Relaxed structures from a DFT study of interstitial H near the interface of SiO2 on Si(110)

They can include metastable forms and reference structures, such as a clean host or a free molecule. Learned potentials proposed many of the starting structures, and made any amorphous part.

A periodic cell (H7O73Si152, charge +1), relaxed in r2SCAN:
232
Lattice="10.8886 0 0 0 11.5491 0 -0.1241 0.8352 31.0585" pbc="T T T"
Si 1.529 4.09 0.531
Si 1.509 0.315 0.6
Si 7.931 2.157 0.616
Si 7.963 6.076 0.633
Si 2.868 6.043 0.672
Si 1.442 7.896 0.663
Si 2.729 9.866 0.693
Si 6.641 0.204 0.833
Si 2.915 2.197 0.762
Si 6.674 4.129 0.84
Si 8.081 9.921 0.801
Si 6.696 8.033 0.853
Si 9.507 2.195 2.422
Si 0.033 4.109 2.428
Si 9.525 6.034 2.437
Si 0.018 0.293 2.48
Si -0.001 7.952 2.542
Si 9.55 9.903 2.614
Si 4.072 6.036 2.69
Si 3.996 9.879 2.682
Si 5.35 0.243 2.758
Si 4.056 2.199 2.784
Si 5.4 4.113 2.772
Si 5.383 7.989 2.766
Si 8.184 2.188 4.436
Si 8.187 6.035 4.437
Si 1.294 0.275 4.495
Si 1.289 4.119 4.466
Si 2.654 6.036 4.548
Si 1.301 7.957 4.521
Si 8.181 9.892 4.545
Si 6.82 0.263 4.569
Si 2.636 2.198 4.609
Si 6.837 4.113 4.585
Si 6.829 7.963 4.588
Si 2.636 9.891 4.567
Si 10.85 0.266 6.441
Si 9.496 2.187 6.406
Si 10.846 4.117 6.414
Si 4.057 6.033 6.449
Si 9.495 6.042 6.402
Si 5.422 0.268 6.468
Si 4.056 2.193 6.481
Si 5.43 4.113 6.475
Si 5.421 7.962 6.477
Si 10.852 7.96 6.458
Si 4.054 9.891 6.457
Si 9.504 9.888 6.478
Si 8.131 2.188 8.34
Si 1.333 4.113 8.343
Si 8.123 6.042 8.323
Si 1.337 0.264 8.363
Si 6.768 0.264 8.393
Si 2.694 2.19 8.392
Si 6.773 4.112 8.396
Si 2.698 6.036 8.373
Si 1.342 7.962 8.374
Si 6.764 7.964 8.406
Si 2.699 9.889 8.389
Si 8.126 9.887 8.386
Si 9.501 6.043 10.226
Si 4.042 2.187 10.316
Si 9.498 2.183 10.264
Si -0.035 4.114 10.268
Si 5.403 4.11 10.312
Si 4.049 6.038 10.304
Si -0.023 7.965 10.301
Si 5.404 7.967 10.332
Si 4.045 9.888 10.328
Si 9.501 9.884 10.296
Si -0.027 11.807 10.291
Si 5.405 11.812 10.314
Si 8.116 6.044 12.122
Si 2.666 2.187 12.223
Si 8.13 2.182 12.187
Si 1.319 4.123 12.204
Si 6.77 4.109 12.222
Si 2.689 6.042 12.223
Si 1.327 7.965 12.247
Si 8.145 9.889 12.22
Si 1.323 11.801 12.232
Si 6.772 11.802 12.226
Si 6.771 7.978 12.255
Si 2.697 9.885 12.268
Si 9.488 6.055 14.009
Si 4.042 2.163 14.124
Si 9.507 2.18 14.09
Si -0.047 4.112 14.127
Si 5.386 4.092 14.138
Si 4.063 6.051 14.14
Si 5.41 11.813 14.148
Si -0.038 7.973 14.18
Si 5.417 7.968 14.205
Si 4.034 9.888 14.23
Si 9.488 9.888 14.153
Si -0.029 11.807 14.163
Si 7.904 6.045 15.742
Si 8.22 2.194 16.035
Si 1.427 4.103 15.982
Si 2.703 6.052 16.046
Si 8.078 9.919 16.039
Si 2.745 2.155 16.07
Si 6.732 4.045 16.076
Si 1.305 11.834 16.114
Si 6.77 11.859 16.064
Si 1.285 7.95 16.15
Si 6.696 8.02 16.223
Si 2.66 9.885 16.184
H 9.189 5.614 16.604
Si 4.087 2.158 18.019
Si 9.615 2.303 17.97
Si 0.26 4.09 17.975
Si 5.407 4.095 18.048
Si 4.012 5.988 17.99
Si 10.69 8.021 18.028
Si 9.371 9.976 17.965
Si 5.449 11.793 18.009
Si 9.7 5.919 18.063
Si -0.053 11.795 18.064
Si 5.281 7.928 18.191
Si 3.989 9.966 18.169
O 8.441 5.504 18.999
O 8.541 2.753 19.142
H 3.19 2.151 19.213
O 3.074 5.984 19.342
O 6.411 11.718 19.343
O 6.308 4.098 19.441
O 1.14 4.19 19.371
O 8.489 10.076 19.351
O 0.843 11.544 19.419
O 6.091 7.656 19.611
O 3.144 10.284 19.557
Si 7.896 4.127 19.715
Si 1.936 5.306 20.259
Si 0.286 7.923 20.327
Si 7.405 10.847 20.273
Si 1.787 10.641 20.386
O 0.945 6.492 20.744
O 1.125 9.221 20.799
H 9.842 7.977 20.954
Si 6.103 8.175 21.145
O 6.629 9.706 21.111
O 8.346 4.215 21.23
O 8.092 11.882 21.3
O 2.555 4.582 21.537
O 1.973 11.472 21.74
O 4.62 8.192 21.802
O 7.004 7.204 22.093
O 3.116 2.118 22.358
O 4.99 3.987 22.386
Si 3.399 3.696 22.568
Si 8.773 4.628 22.721
Si 7.728 0.833 22.801
O 6.654 2.031 22.789
O 9.225 6.189 22.809
Si 2.115 0.991 22.949
O 10 3.718 23.208
Si 8.12 7.283 23.29
O 0.744 1.704 23.428
Si 6.128 3.424 23.407
Si 4.444 8.328 23.413
O 8.422 8.879 23.447
O 9.075 1.268 23.544
O 7.414 4.391 23.584
O 7.03 11.174 23.579
O 3.201 9.272 23.773
Si 10.24 2.297 23.959
O 4.134 6.851 24.019
O 5.826 8.928 24.026
O 2.981 4.033 24.099
Si 7.231 9.718 24.207
O 2.724 11.779 24.243
O 0.791 10.115 24.599
H 0.336 9.283 24.746
O 7.84 6.853 24.843
Si 2.392 10.274 24.761
O 5.402 3.283 24.856
Si 3.95 3.793 25.387
O 10.136 2.547 25.561
Si 3.63 6.69 25.558
O 2.024 6.935 25.647
O 7.595 9.922 25.766
O 10.305 7.166 25.913
O 9.091 4.888 26.121
O 4.044 5.233 26.13
Si 8.826 6.482 26.082
H 6.707 0.717 26.291
O 3.318 2.666 26.336
O 2.857 10.022 26.295
O 4.382 7.857 26.37
Si 9.472 3.439 26.739
Si 0.82 7.023 26.722
Si 6.776 10.895 26.794
O 5.302 10.298 26.961
Si 4.073 9.286 27.071
O 8.13 2.8 27.393
O 8.146 7.04 27.431
O 1.377 1.298 27.565
Si 2.659 2.261 27.743
O 0.875 5.743 27.677
O 1.033 8.296 27.68
O 10.481 3.568 28.001
O 7.48 10.858 28.247
O 9.867 12.017 28.341
O 2.183 3.614 28.503
O 9.696 9.414 28.49
Si 0.798 4.445 28.612
O 3.857 8.902 28.63
O 3.729 1.453 28.653
O 7.361 4.947 28.694
Si 0.545 12.115 28.74
O 5.925 2.818 28.838
Si 7.444 3.348 28.758
Si 7.413 6.545 28.777
Si 0.37 9.171 28.848
O 5.907 7.144 28.855
O 1.12 10.608 28.917
Si 8.941 10.794 28.885
Si 4.76 7.992 29.628
Si 4.81 2.038 29.699
O 8.297 2.91 30.08
O 8.294 6.97 30.084
O 0.676 1.33 30.167
O 0.557 4.852 30.159
O 0.482 8.496 30.31
O 3.763 6.99 30.424
O 8.872 10.871 30.493
O 5.537 0.875 30.553
O 5.515 8.991 30.647
H 3.55 10.699 30.613
O 4.024 3.028 30.712
H 5.59 5.029 30.767

A periodic cell (H7O73Si152, charge +1), relaxed in r2SCAN:
232
Lattice="10.8886 0 0 0 11.5491 0 -0.1241 0.8352 31.0585" pbc="T T T"
Si 1.526 4.104 0.525
Si 1.503 0.323 0.597
Si 7.925 2.165 0.612
Si 7.961 6.085 0.626
Si 2.867 6.055 0.668
Si 1.438 7.905 0.663
Si 2.724 9.875 0.691
Si 6.633 0.213 0.827
Si 2.908 2.206 0.755
Si 6.67 4.139 0.834
Si 8.075 9.932 0.798
Si 6.694 8.041 0.85
Si 9.503 2.208 2.415
Si 0.029 4.123 2.423
Si 9.519 6.046 2.437
Si 0.012 0.306 2.478
Si -0.007 7.965 2.541
Si 9.544 9.916 2.612
Si 4.069 6.049 2.688
Si 3.991 9.891 2.68
Si 5.343 0.256 2.752
Si 4.05 2.213 2.779
Si 5.396 4.126 2.768
Si 5.381 8.001 2.764
Si 8.178 2.204 4.426
Si 8.183 6.05 4.441
Si 1.289 0.29 4.492
Si 1.284 4.135 4.462
Si 2.648 6.052 4.544
Si 1.293 7.972 4.52
Si 8.176 9.908 4.542
Si 6.813 0.279 4.562
Si 2.63 2.214 4.605
Si 6.831 4.129 4.582
Si 6.825 7.979 4.587
Si 2.63 9.905 4.565
Si 10.846 0.284 6.439
Si 9.492 2.205 6.391
Si 10.84 4.136 6.41
Si 4.05 6.053 6.446
Si 9.487 6.06 6.413
Si 5.414 0.285 6.461
Si 4.049 2.212 6.48
Si 5.423 4.133 6.472
Si 5.416 7.979 6.477
Si 10.845 7.977 6.457
Si 4.047 9.907 6.455
Si 9.498 9.906 6.477
Si 8.12 2.209 8.316
Si 1.326 4.136 8.34
Si 8.119 6.063 8.342
Si 1.334 0.283 8.362
Si 6.761 0.283 8.385
Si 2.689 2.212 8.393
Si 6.765 4.135 8.394
Si 2.692 6.058 8.371
Si 1.332 7.981 8.375
Si 6.757 7.984 8.408
Si 2.693 9.906 8.387
Si 8.12 9.907 8.386
Si 9.495 2.208 10.225
Si -0.035 0.281 10.287
Si 5.395 0.281 10.302
Si 4.04 2.211 10.318
Si -0.042 4.141 10.264
Si 5.397 4.139 10.312
Si 4.04 6.063 10.303
Si 9.486 6.066 10.262
Si -0.032 7.983 10.303
Si 5.402 7.987 10.337
Si 4.037 9.906 10.327
Si 9.495 9.905 10.296
Si 8.105 2.208 12.121
Si 2.664 2.211 12.227
Si 1.313 4.143 12.199
Si 6.767 4.146 12.222
Si 2.681 6.066 12.223
Si 8.129 6.071 12.191
Si 1.315 7.987 12.249
Si 8.141 9.905 12.222
Si 1.312 11.83 12.23
Si 6.766 11.816 12.209
Si 6.763 7.997 12.266
Si 2.677 9.908 12.26
Si 9.504 2.208 13.997
Si 4.044 2.196 14.129
Si -0.048 4.145 14.123
Si 5.383 4.132 14.137
Si 4.055 6.089 14.14
Si 9.485 6.079 14.108
Si 5.379 11.823 14.115
Si -0.029 7.989 14.194
Si 5.406 8.005 14.21
Si 4.005 9.903 14.22
Si 9.485 9.9 14.156
Si -0.045 11.825 14.164
Si 7.961 2.214 15.738
Si 1.434 4.114 15.965
Si 8.09 6.075 15.992
Si 2.756 2.179 16.081
Si 6.72 4.171 16.084
Si 2.698 6.078 16.051
Si 8.089 9.91 16.051
Si 6.715 11.804 16.053
Si 1.305 11.868 16.113
Si 1.279 7.98 16.172
Si 6.707 8.001 16.191
Si 2.654 9.909 16.193
H 9.237 2.167 16.748
Si 9.486 5.965 17.844
Si 0.23 4.278 17.918
Si 4.09 2.188 18.035
Si 4.018 6.024 17.996
Si 9.393 9.956 17.983
Si 5.432 11.809 18.026
Si 5.409 4.123 18.063
Si 10.689 7.976 18.052
Si -0.007 11.761 18.091
Si 9.841 2.35 18.22
Si 5.307 7.952 18.158
Si 3.993 9.967 18.176
O 8.52 2.779 19.062
O 8.545 5.53 19.133
H 3.185 2.182 19.223
O 1.093 4.405 19.317
O 6.429 11.727 19.33
O 6.336 4.136 19.438
O 3.117 6.067 19.373
O 8.506 10.085 19.364
O 0.921 11.555 19.419
O 6.1 7.678 19.59
O 3.172 10.239 19.59
Si 7.922 4.159 19.73
Si 1.956 5.402 20.272
Si 7.412 10.854 20.273
Si 0.279 7.94 20.354
Si 1.822 10.635 20.411
O 1.085 9.263 20.822
O 1.021 6.58 20.853
H 9.832 7.981 20.972
Si 6.103 8.182 21.128
O 6.628 9.716 21.106
O 8.353 4.088 21.255
O 8.09 11.899 21.297
O 2.561 4.56 21.487
O 4.622 8.198 21.791
O 2.012 11.476 21.756
O 6.999 7.202 22.072
O 3.124 2.127 22.369
O 4.994 3.991 22.378
Si 3.4 3.709 22.551
Si 8.773 4.594 22.724
Si 7.726 0.833 22.805
O 6.629 2.011 22.809
O 9.208 6.16 22.769
Si 2.131 0.997 22.965
O 10.017 3.723 23.237
Si 8.119 7.265 23.266
O 0.747 1.694 23.432
Si 6.118 3.416 23.409
Si 4.451 8.332 23.403
O 8.433 8.859 23.434
O 9.072 1.281 23.542
O 7.413 4.371 23.59
O 7.052 11.157 23.575
O 3.219 9.288 23.769
Si 10.247 2.292 23.972
O 4.128 6.858 24.009
O 5.839 8.917 24.016
O 2.971 4.062 24.077
Si 7.248 9.7 24.2
O 2.737 11.792 24.262
O 0.802 10.122 24.586
H 0.355 9.279 24.687
O 7.846 6.835 24.821
Si 2.402 10.281 24.761
O 5.38 3.289 24.853
Si 3.927 3.806 25.373
Si 3.623 6.701 25.548
O 10.141 2.532 25.574
O 2.018 6.956 25.636
O 7.606 9.902 25.76
O 10.3 7.164 25.905
O 9.094 4.881 26.117
O 4.026 5.242 26.123
Si 8.824 6.476 26.07
H 6.731 0.706 26.266
O 3.284 2.682 26.317
O 2.854 10.021 26.296
O 4.384 7.861 26.363
Si 9.472 3.436 26.742
Si 0.816 7.028 26.713
Si 6.786 10.886 26.777
O 5.305 10.302 26.938
Si 4.078 9.289 27.063
O 8.127 2.8 27.393
O 8.138 7.038 27.416
O 1.371 1.3 27.564
Si 2.65 2.268 27.733
O 0.881 5.739 27.656
O 1.024 8.292 27.683
O 10.476 3.573 28.007
O 7.477 10.855 28.237
O 9.862 12.018 28.337
O 2.178 3.615 28.506
O 9.69 9.415 28.49
O 3.731 1.463 28.634
Si 0.797 4.453 28.607
O 3.864 8.912 28.624
O 7.364 4.952 28.693
Si 0.539 12.116 28.738
O 5.921 2.829 28.836
Si 7.442 3.353 28.756
Si 7.413 6.551 28.77
Si 0.364 9.173 28.848
O 5.908 7.15 28.851
O 1.114 10.609 28.914
Si 8.935 10.796 28.881
Si 4.761 8 29.624
Si 4.805 2.046 29.69
O 8.293 2.914 30.078
O 8.293 6.979 30.076
O 0.669 1.331 30.164
O 0.558 4.873 30.151
O 0.476 8.502 30.312
O 3.761 7.002 30.42
O 5.532 0.883 30.544
O 8.863 10.879 30.489
O 5.515 9 30.643
H 3.546 10.706 30.611
O 4.015 3.031 30.704
H 5.584 5.037 30.764

A periodic cell (H7O73Si152, net moment 1 μB), relaxed in r2SCAN:
232
Lattice="10.8886 0 0 0 11.5491 0 -0.1241 0.8352 31.0585" pbc="T T T"
Si 1.523 4.095 0.522
Si 1.503 0.316 0.6
Si 7.929 2.157 0.61
Si 7.96 6.079 0.634
Si 2.867 6.045 0.666
Si 1.438 7.897 0.66
Si 2.726 9.867 0.691
Si 6.633 0.206 0.82
Si 2.91 2.199 0.754
Si 6.672 4.13 0.836
Si 6.689 8.035 0.85
Si 8.075 9.923 0.795
Si 9.504 2.197 2.417
Si 0.031 4.112 2.422
Si 9.521 6.036 2.44
Si 0.015 0.295 2.479
Si -0.004 7.955 2.539
Si 9.545 9.905 2.609
Si 5.348 0.246 2.748
Si 4.07 6.037 2.685
Si 3.994 9.881 2.68
Si 4.052 2.202 2.777
Si 5.4 4.115 2.769
Si 5.382 7.991 2.765
Si 8.185 2.191 4.434
Si 8.188 6.037 4.446
Si 1.292 0.277 4.494
Si 1.287 4.121 4.463
Si 2.653 6.038 4.544
Si 1.298 7.959 4.519
Si 8.181 9.895 4.543
Si 6.818 0.266 4.562
Si 2.636 2.2 4.606
Si 6.836 4.115 4.584
Si 6.829 7.965 4.587
Si 2.635 9.893 4.566
Si 10.853 0.269 6.443
Si 9.497 2.19 6.405
Si 10.848 4.119 6.414
Si 4.056 6.036 6.446
Si 9.495 6.043 6.417
Si 5.423 0.27 6.463
Si 4.056 2.196 6.481
Si 5.431 4.116 6.474
Si 5.423 7.963 6.478
Si 10.854 7.962 6.458
Si 4.054 9.892 6.456
Si 9.505 9.891 6.478
Si 8.133 2.191 8.341
Si 1.334 4.116 8.345
Si 8.126 6.042 8.345
Si 1.343 0.267 8.367
Si 6.769 0.267 8.388
Si 2.7 2.194 8.397
Si 6.772 4.114 8.396
Si 2.703 6.038 8.373
Si 1.344 7.963 8.375
Si 6.766 7.966 8.408
Si 2.705 9.89 8.39
Si 8.127 9.89 8.387
Si 4.049 2.191 10.323
Si 9.497 2.185 10.266
Si -0.034 4.115 10.269
Si 5.415 4.114 10.318
Si 4.055 6.04 10.303
Si 9.496 6.041 10.263
Si -0.027 7.961 10.298
Si 5.415 7.967 10.339
Si 4.051 9.889 10.329
Si 9.506 9.888 10.295
Si -0.026 11.813 10.291
Si 5.413 11.815 10.311
Si 2.668 2.187 12.23
Si 8.146 2.185 12.199
Si 1.317 4.118 12.205
Si 6.787 4.113 12.227
Si 2.687 6.041 12.216
Si 8.145 6.043 12.195
Si 1.32 7.96 12.239
Si 8.158 9.892 12.223
Si 1.317 11.805 12.235
Si 6.784 11.805 12.219
Si 6.794 7.977 12.257
Si 2.677 9.881 12.25
Si 4.054 2.167 14.124
Si 9.511 2.192 14.122
Si -0.028 4.121 14.139
Si 5.399 4.099 14.13
Si 4.093 6.067 14.106
Si 9.496 6.052 14.118
Si 5.383 11.786 14.112
Si -0.025 7.968 14.183
Si 5.426 7.986 14.184
Si 4.018 9.872 14.191
Si 9.494 9.883 14.164
Si -0.031 11.812 14.173
Si 1.502 4.148 15.937
Si 8.105 2.146 16.002
Si 6.753 4.084 16.044
Si 8.065 6.03 15.981
Si 2.754 6.094 16.015
Si 8.07 9.886 16.041
Si 6.723 11.801 16.026
Si 2.763 2.17 16.08
Si 1.307 7.968 16.144
Si 1.329 11.845 16.11
Si 6.701 7.972 16.178
Si 2.675 9.895 16.155
H 10.621 2.885 17.743
Si 9.475 5.949 17.816
Si 0.267 4.328 17.863
Si 9.183 1.851 18.027
Si 4.117 2.171 18.022
Si 5.45 4.101 18.009
Si 4.05 5.995 17.972
Si 10.702 7.927 18.004
Si 9.399 9.89 17.952
Si -0.062 11.725 18.021
Si 5.441 11.775 18
Si 5.299 7.942 18.155
Si 3.973 9.961 18.155
H 3.216 2.185 19.214
O 8.774 2.927 19.186
O 8.562 5.619 19.153
O 1.04 4.411 19.312
O 3.126 6 19.336
O 6.413 11.669 19.329
O 6.406 4.106 19.363
O 8.524 10.025 19.354
O 0.83 11.622 19.4
O 3.085 10.258 19.529
O 6.103 7.67 19.59
Si 7.973 4.222 19.729
Si 1.95 5.386 20.245
Si 7.435 10.819 20.246
Si 0.272 7.926 20.306
Si 1.741 10.671 20.352
O 1.075 6.607 20.836
O 0.999 9.3 20.769
H 9.826 7.908 20.931
Si 6.117 8.173 21.122
O 6.664 9.695 21.121
O 8.236 4.215 21.294
O 8.098 11.88 21.274
O 2.546 4.539 21.467
O 1.969 11.485 21.717
O 4.631 8.201 21.782
O 6.993 7.196 22.095
O 3.13 2.113 22.363
O 4.991 3.994 22.373
Si 3.395 3.7 22.529
Si 7.728 0.832 22.77
O 6.651 2.029 22.776
Si 8.741 4.621 22.752
O 9.211 6.177 22.841
Si 2.112 0.992 22.931
O 9.987 3.716 23.205
Si 8.107 7.283 23.288
O 0.745 1.709 23.421
Si 6.118 3.416 23.4
Si 4.447 8.333 23.388
O 8.42 8.877 23.443
O 9.073 1.261 23.528
O 7.03 11.178 23.56
O 7.404 4.371 23.653
O 3.196 9.268 23.752
Si 10.234 2.293 23.945
O 4.135 6.858 24.001
O 5.818 8.938 24.023
O 2.961 4.058 24.056
Si 7.228 9.724 24.189
O 2.712 11.774 24.23
H 0.352 9.243 24.635
O 0.787 10.097 24.594
Si 2.388 10.267 24.74
O 5.36 3.255 24.835
O 7.822 6.867 24.85
Si 3.916 3.793 25.349
Si 3.623 6.692 25.534
O 10.126 2.544 25.55
O 2.018 6.947 25.628
O 7.594 9.932 25.749
O 10.298 7.172 25.905
O 9.089 4.895 26.117
O 4.025 5.229 26.102
Si 8.819 6.49 26.075
H 6.696 0.721 26.287
O 3.266 2.677 26.301
O 2.858 10.017 26.275
O 4.377 7.847 26.363
Si 9.468 3.443 26.725
Si 0.817 7.029 26.706
Si 6.773 10.895 26.779
O 5.301 10.292 26.948
Si 4.071 9.28 27.055
O 8.127 2.806 27.386
O 8.15 7.046 27.432
O 1.368 1.298 27.563
Si 2.647 2.267 27.723
O 0.879 5.744 27.656
O 1.032 8.293 27.675
O 10.478 3.572 27.988
O 7.477 10.855 28.234
O 9.861 12.016 28.338
O 2.177 3.616 28.496
O 9.694 9.413 28.482
O 3.734 1.466 28.62
Si 0.795 4.451 28.598
O 3.857 8.903 28.617
O 7.366 4.953 28.692
Si 0.539 12.114 28.738
O 5.924 2.83 28.832
Si 7.445 3.354 28.752
Si 7.415 6.551 28.776
Si 0.368 9.171 28.841
O 5.907 7.147 28.851
O 1.116 10.608 28.91
Si 8.935 10.79 28.876
Si 4.757 7.996 29.62
Si 4.805 2.045 29.682
O 8.297 2.911 30.073
O 0.555 4.862 30.144
O 8.293 6.976 30.084
O 0.67 1.327 30.165
O 0.48 8.498 30.303
O 3.758 6.994 30.414
O 5.532 0.88 30.535
O 8.863 10.866 30.484
O 5.511 8.994 30.64
H 3.542 10.702 30.607
O 4.012 3.026 30.696
H 5.589 5.03 30.763

A periodic cell (H7O73Si152, charge +1), relaxed in r2SCAN:
232
Lattice="10.8886 0 0 0 11.5491 0 -0.1241 0.8352 31.0585" pbc="T T T"
Si 1.527 4.097 0.521
Si 1.503 0.316 0.59
Si 7.925 2.158 0.607
Si 7.959 6.078 0.625
Si 2.909 2.199 0.75
Si 2.868 6.048 0.661
Si 1.438 7.899 0.655
Si 2.724 9.868 0.682
Si 6.635 0.205 0.821
Si 6.67 4.131 0.831
Si 6.692 8.035 0.844
Si 8.076 9.923 0.791
Si 9.504 2.198 2.411
Si 0.03 4.113 2.417
Si 9.521 6.037 2.432
Si 0.013 0.297 2.471
Si -0.006 7.956 2.534
Si 9.545 9.906 2.605
Si 5.344 0.246 2.746
Si 4.07 6.04 2.68
Si 3.991 9.882 2.672
Si 4.051 2.203 2.774
Si 5.396 4.116 2.763
Si 5.381 7.993 2.758
Si 8.18 2.192 4.424
Si 8.184 6.039 4.434
Si 1.291 0.279 4.484
Si 1.286 4.124 4.455
Si 2.65 6.041 4.536
Si 1.296 7.961 4.512
Si 8.177 9.897 4.535
Si 6.815 0.268 4.556
Si 2.632 2.202 4.6
Si 6.833 4.117 4.576
Si 6.826 7.968 4.579
Si 2.632 9.894 4.557
Si 10.847 0.271 6.429
Si 9.492 2.192 6.391
Si 10.84 4.122 6.401
Si 4.054 6.039 6.436
Si 9.489 6.047 6.403
Si 10.846 7.965 6.447
Si 4.05 9.895 6.446
Si 5.418 0.272 6.456
Si 4.053 2.2 6.473
Si 5.427 4.119 6.466
Si 5.419 7.966 6.468
Si 9.5 9.894 6.469
Si 8.126 2.194 8.323
Si 1.33 4.12 8.326
Si 8.123 6.048 8.333
Si 1.334 0.27 8.35
Si 6.764 0.269 8.38
Si 2.691 2.196 8.385
Si 6.769 4.119 8.389
Si 2.694 6.044 8.359
Si 1.335 7.966 8.362
Si 6.762 7.97 8.398
Si 2.692 9.892 8.375
Si 8.124 9.893 8.379
Si 9.492 2.186 10.244
Si 10.843 4.122 10.247
Si 4.043 2.194 10.309
Si 5.401 4.121 10.305
Si 4.049 6.048 10.286
Si 9.492 6.055 10.252
Si -0.024 7.972 10.293
Si 5.404 7.976 10.322
Si 4.035 9.891 10.312
Si 9.499 9.89 10.289
Si -0.03 11.814 10.275
Si 5.395 11.81 10.295
Si 8.092 2.173 12.14
Si 2.678 2.175 12.226
Si 1.36 4.128 12.158
Si 6.766 4.121 12.218
Si 2.697 6.068 12.209
Si 8.107 6.061 12.159
Si 1.323 7.98 12.237
Si 8.153 9.892 12.218
Si 1.317 11.804 12.214
Si 6.757 11.786 12.204
Si 6.761 7.995 12.252
Si 2.695 9.895 12.255
Si 10.638 4.127 13.85
Si 9.44 2.132 14.057
Si 4.079 2.176 14.112
Si 5.415 4.107 14.149
Si 4.094 6.064 14.102
Si 9.431 6.119 14.097
Si -0.026 11.809 14.148
Si 5.42 11.808 14.14
Si -0.021 7.984 14.18
Si 5.417 7.996 14.203
Si 4.026 9.899 14.215
Si 9.482 9.889 14.168
H 0.422 3.968 15.317
Si 8.197 2.202 16.032
Si 8.063 6.045 16.001
Si 2.755 6.131 16.011
Si 2.835 2.085 16.086
Si 6.769 4.092 16.07
Si 8.079 9.897 16.067
Si 1.296 11.842 16.11
Si 6.78 11.844 16.059
Si 1.275 7.976 16.165
Si 6.693 7.983 16.2
Si 2.663 9.898 16.174
Si 1.701 4.101 16.27
Si 9.509 5.944 17.817
Si 9.624 2.319 17.941
Si 5.446 4.106 18.038
Si 0.174 4.185 17.996
Si 4.018 5.982 17.99
Si 10.692 7.957 18.04
Si 9.419 9.948 17.976
Si 5.474 11.769 18.017
Si 4.146 2.151 18.053
Si -0.059 11.818 18.058
Si 5.28 7.933 18.181
Si 3.979 9.966 18.172
O 8.556 2.766 19.117
O 8.578 5.513 19.115
H 3.199 2.165 19.209
O 2.994 5.911 19.269
O 6.457 11.68 19.327
O 6.356 4.149 19.418
O 8.549 10.062 19.373
O 0.872 11.638 19.4
O 0.888 4.339 19.479
O 3.114 10.277 19.548
O 6.099 7.663 19.597
Si 7.945 4.146 19.726
Si 1.878 5.353 20.291
Si 0.275 7.947 20.34
Si 7.448 10.828 20.278
Si 1.765 10.687 20.37
O 1.023 9.314 20.774
O 1.06 6.619 20.863
H 9.824 7.952 20.952
Si 6.114 8.169 21.135
O 6.662 9.692 21.113
O 8.315 4.13 21.268
O 8.106 11.882 21.304
O 2.555 4.563 21.501
O 1.986 11.495 21.731
O 4.627 8.197 21.785
O 6.997 7.186 22.087
O 3.127 2.125 22.369
O 4.994 3.992 22.382
Si 3.4 3.707 22.555
Si 8.765 4.601 22.733
Si 7.73 0.831 22.802
O 6.64 2.015 22.796
O 9.214 6.164 22.795
Si 2.122 1 22.952
O 10.01 3.72 23.231
Si 8.118 7.265 23.279
O 0.748 1.701 23.435
Si 6.122 3.414 23.408
Si 4.447 8.328 23.397
O 8.426 8.861 23.437
O 9.072 1.274 23.551
O 7.413 4.37 23.613
O 7.044 11.163 23.576
O 3.205 9.274 23.757
Si 10.244 2.293 23.968
O 4.133 6.853 24.005
O 5.829 8.922 24.014
O 2.973 4.058 24.083
Si 7.239 9.704 24.197
O 2.73 11.779 24.241
O 0.794 10.113 24.582
H 0.345 9.27 24.683
Si 2.394 10.272 24.747
O 7.839 6.842 24.835
O 5.38 3.273 24.85
Si 3.933 3.799 25.374
Si 3.629 6.693 25.543
O 10.143 2.536 25.572
O 2.024 6.944 25.635
O 7.598 9.903 25.759
O 10.303 7.163 25.904
O 9.094 4.883 26.12
O 4.038 5.237 26.121
Si 8.827 6.477 26.073
H 6.725 0.708 26.273
O 3.288 2.677 26.32
O 2.852 10.016 26.283
O 4.385 7.857 26.359
Si 9.472 3.436 26.739
Si 0.82 7.022 26.709
Si 6.78 10.886 26.777
O 5.299 10.303 26.94
Si 4.074 9.286 27.055
O 8.126 2.798 27.389
O 8.147 7.037 27.423
O 1.37 1.296 27.56
Si 2.65 2.263 27.733
O 0.881 5.735 27.657
O 1.03 8.288 27.678
O 10.474 3.568 28.007
O 7.474 10.848 28.237
O 9.86 12.013 28.333
O 2.176 3.61 28.507
O 9.692 9.409 28.483
O 3.727 1.456 28.636
Si 0.796 4.448 28.604
O 3.86 8.907 28.617
O 7.36 4.948 28.693
Si 0.537 12.112 28.733
O 5.921 2.822 28.832
Si 7.441 3.349 28.751
Si 7.413 6.547 28.769
O 5.909 7.147 28.849
Si 0.366 9.168 28.84
O 1.114 10.605 28.91
Si 8.935 10.788 28.874
Si 4.759 7.996 29.616
Si 4.805 2.039 29.686
O 8.293 2.909 30.074
O 0.555 4.867 30.149
O 8.293 6.972 30.078
O 0.667 1.326 30.16
O 0.476 8.496 30.305
O 3.76 6.995 30.413
O 5.532 0.876 30.541
O 8.866 10.869 30.484
O 5.511 8.994 30.639
H 3.546 10.701 30.603
O 4.019 3.025 30.703
H 5.583 5.032 30.761
